Relaxed structures from a DFT study of MoOBr2 adsorbed on Si-terminated hexagonal MoSi2(10-11)

They can include metastable forms and reference structures, such as a clean host or a free molecule. Learned potentials proposed many of the starting structures, and made any amorphous part.

A slab (Br2Mo19OSi42), relaxed in rev-vdW-DF2 with the first 27 atoms held:
64
Lattice="10.3614 0 0 -1.1248 10.3002 0 0 0 22.5" pbc="T T F"
Si 4.466 0.665 6
Si 9.451 2.389 6.018
Si 7.545 4.098 6
Si 2.169 5.822 6.018
Si 0.262 7.532 6
Si 5.248 9.255 6.018
Si 1.502 1.751 6.596
Si 4.58 5.184 6.596
Si 7.659 8.617 6.596
Si 7.383 1.099 7.139
Mo 5.476 2.832 7.148
Si 0.1 4.532 7.139
Mo 8.555 6.265 7.148
Si 3.179 7.965 7.139
Mo 1.273 9.699 7.148
Mo 9.818 0.487 7.717
Mo 2.536 3.92 7.717
Mo 5.614 7.354 7.717
Si 3.408 1.566 8.296
Mo 8.417 3.292 8.287
Si 6.487 4.999 8.296
Mo 1.134 6.726 8.287
Si -0.796 8.433 8.296
Mo 4.213 10.159 8.287
Si 0.491 2.657 8.839
Si 3.57 6.09 8.839
Si 6.649 9.524 8.839
Si 1.397 0.38 9.387
Si 6.375 2.102 9.426
Si 4.475 3.787 9.389
Si 9.422 5.533 9.422
Si 7.541 7.233 9.363
Si 2.167 8.972 9.389
Si 8.769 1.47 10.058
Si 1.467 4.898 10.069
Si 4.578 8.338 10.059
Mo 5.412 5.973 10.483
Mo 8.513 9.412 10.482
Si 4.289 0.796 10.561
Mo 2.396 2.561 10.555
Si 7.34 4.258 10.597
Si 0.051 7.671 10.581
Mo 2.496 7.126 11.094
Mo 6.731 0.172 11.156
Mo 9.774 3.62 11.164
Mo 8.312 6.485 11.59
Mo 1.063 9.848 11.614
Mo 5.291 3.019 11.698
Si 3.388 4.833 11.658
Si 0.227 1.158 11.83
Si 6.477 8.139 11.829
Si 7.699 2.383 12.236
Si 3.516 9.221 12.213
Si 0.282 5.86 12.3
Si 1.111 3.342 12.839
Si 4.565 6.865 12.842
Si 9.327 8.546 12.826
Si 6.327 5.183 12.856
Si 7.641 10.299 12.891
Si 2.968 1.352 12.995
O 4.523 1.99 13.367
Mo 3.259 3.618 13.733
Br 1.344 5.836 14.501
Br 3.929 3.86 16.075

A slab (Br2Mo19OSi42), relaxed in rev-vdW-DF2 with the first 27 atoms held:
64
Lattice="10.3614 0 0 -1.1248 10.3002 0 0 0 22.5" pbc="T T F"
Si 4.466 0.665 6
Si 9.451 2.389 6.018
Si 7.545 4.098 6
Si 2.169 5.822 6.018
Si 0.262 7.532 6
Si 5.248 9.255 6.018
Si 1.502 1.751 6.596
Si 4.58 5.184 6.596
Si 7.659 8.617 6.596
Si 7.383 1.099 7.139
Mo 5.476 2.832 7.148
Si 0.1 4.532 7.139
Mo 8.555 6.265 7.148
Si 3.179 7.965 7.139
Mo 1.273 9.699 7.148
Mo 9.818 0.487 7.717
Mo 2.536 3.92 7.717
Mo 5.614 7.354 7.717
Si 3.408 1.566 8.296
Mo 8.417 3.292 8.287
Si 6.487 4.999 8.296
Mo 1.134 6.726 8.287
Si -0.796 8.433 8.296
Mo 4.213 10.159 8.287
Si 0.491 2.657 8.839
Si 3.57 6.09 8.839
Si 6.649 9.524 8.839
Si 1.392 0.37 9.37
Si 6.362 2.091 9.423
Si 4.461 3.807 9.379
Si 9.443 5.547 9.441
Si 7.54 7.231 9.386
Si 2.168 8.972 9.423
Si 8.769 1.465 10.08
Si 1.471 4.919 10.085
Si 4.584 8.355 10.078
Mo 2.298 2.561 10.515
Mo 5.462 5.99 10.499
Mo 8.507 9.397 10.472
Si 4.265 0.833 10.578
Si 7.315 4.228 10.558
Si 0.082 7.699 10.561
Mo 6.721 0.2 11.206
Mo 9.761 3.621 11.194
Mo 2.541 7.06 11.153
Mo 5.218 3.035 11.614
Mo 1.063 9.9 11.599
Mo 8.394 6.518 11.698
Si 0.303 1.244 11.837
Si 6.462 8.145 11.806
Si 3.272 4.668 11.875
Si 3.471 9.324 12.249
Si 7.6 2.408 12.371
Si 0.575 6.112 12.373
Si 8.784 0.011 12.818
Si 3.195 1.686 12.845
Si 9.398 8.669 12.83
Si 5.899 5 12.928
Si 4.563 6.931 12.851
Si 1.443 3.413 12.95
O 7.511 5.441 13.342
Mo 9.37 4.679 13.498
Br 8.115 2.657 14.793
Br 0.069 5.371 15.655
